Relaxed crystal structures

UReB4 (Cmmm), relaxed in r2SCAN:
{"group": "Cmmm", "cell": {"a": 7.322, "b": 9.367, "c": 3.607}, "sites": [["U", "4i", 0, 0.2996, 0], ["Re", "4g", 0.186, 0, 0], ["B", "4j", 0, 0.0929, 0.5], ["B", "4h", 0.3788, 0, 0.5], ["B", "8q", 0.2239, 0.1583, 0.5]]}

UReB4 (P-6m2), relaxed in r2SCAN:
{"group": "P-6m2", "cell": {"a": 2.991, "c": 8.041}, "sites": [["Re", "1a", 0, 0, 0], ["U", "1f", "2/3", "1/3", 0.5], ["B", "2h", "1/3", "2/3", 0.2052], ["B", "2g", 0, 0, 0.2612]]}

UReB4 (P-3m1), relaxed in r2SCAN:
{"group": "P-3m1", "cell": {"a": 2.973, "c": 15.974}, "sites": [["B", "2d", "2/3", "1/3", 0.024], ["Re", "2d", "1/3", "2/3", 0.1154], ["B", "2d", "2/3", "1/3", 0.2199], ["B", "2d", "1/3", "2/3", 0.2485], ["U", "2c", 0, 0, 0.3731], ["B", "2d", "1/3", "2/3", 0.5006]]}

UReB4 (R-3m), relaxed in r2SCAN:
{"group": "R-3m", "cell": {"a": 3.028, "c": 44.882}, "sites": [["B", "6c", 0, 0, 0.3253], ["Re", "6c", 0, 0, 0.3738], ["B", "6c", 0, 0, 0.0774], ["B", "6c", 0, 0, 0.257], ["U", "6c", 0, 0, 0.4549], ["B", "6c", 0, 0, 0.1666]]}

UReB4 (Pmmm), relaxed in r2SCAN:
{"group": "Pmmm", "cell": {"a": 7.233, "b": 4.836, "c": 3.729}, "sites": [["U", "1a", 0, 0, 0], ["U", "1b", 0.5, 0, 0], ["Re", "2k", 0.3055, 0.5, 0], ["B", "2p", 0.5, 0.3305, 0.5], ["B", "4z", 0.2712, 0.1934, 0.5], ["B", "2l", 0.1186, 0.5, 0.5]]}

UReB4 (P2/m), relaxed in r2SCAN:
{"group": "P2/m", "cell": {"a": 6.005, "b": 3.649, "c": 8.471, "beta": 89.6}, "sites": [["U", "2m", 0.249, 0, 0.1376], ["U", "1c", 0, 0, 0.5], ["Re", "2m", 0.7528, 0, 0.2138], ["Re", "1g", 0.5, 0, 0.5], ["B", "2n", 0.9047, 0.5, 0.0805], ["B", "2n", 0.9851, 0.5, 0.2834], ["B", "2n", 0.5913, 0.5, 0.081], ["B", "2n", 0.7392, 0.5, 0.406], ["B", "2n", 0.5096, 0.5, 0.283], ["B", "2n", 0.2584, 0.5, 0.3825]]}

UReB4 (P-6), relaxed in r2SCAN:
{"group": "P-6", "cell": {"a": 8.885, "c": 3.639}, "sites": [["U", "3j", 0.7548, -0.0007, 0], ["U", "1e", "2/3", "1/3", 0], ["Re", "3j", 0.384, 0.9976, 0], ["Re", "1c", "1/3", "2/3", 0], ["B", "1b", 0, 0, 0.5], ["B", "3k", 0.2099, -0.0033, 0.5], ["B", "3k", 0.4296, 0.1807, 0.5], ["B", "3k", 0.2505, 0.8149, 0.5], ["B", "3k", 0.5891, 0.1054, 0.5], ["B", "3k", 0.4767, 0.8817, 0.5]]}

UReB4 (P2/m), relaxed in r2SCAN:
{"group": "P2/m", "cell": {"a": 5.98, "b": 3.64, "c": 14.297, "beta": 83.94}, "sites": [["U", "2m", 0.8411, 0, 0.1209], ["U", "2m", 0.2993, 0, 0.2833], ["U", "1c", 0, 0, 0.5], ["Re", "2m", 0.3391, 0, 0.0749], ["Re", "2m", 0.7935, 0, 0.3291], ["Re", "1g", 0.5, 0, 0.5], ["B", "2n", 0.128, 0.5, 0.0264], ["B", "2n", 0.6047, 0.5, 0.0375], ["B", "2n", 0.174, 0.5, 0.1522], ["B", "2n", 0.4881, 0.5, 0.1549], ["B", "2n", 0.9634, 0.5, 0.2494], ["B", "2n", 0.6498, 0.5, 0.2507], ["B", "2n", 0.0159, 0.5, 0.371], ["B", "2n", 0.7523, 0.5, 0.4441], ["B", "2n", 0.5398, 0.5, 0.3708], ["B", "2n", 0.2747, 0.5, 0.4299]]}
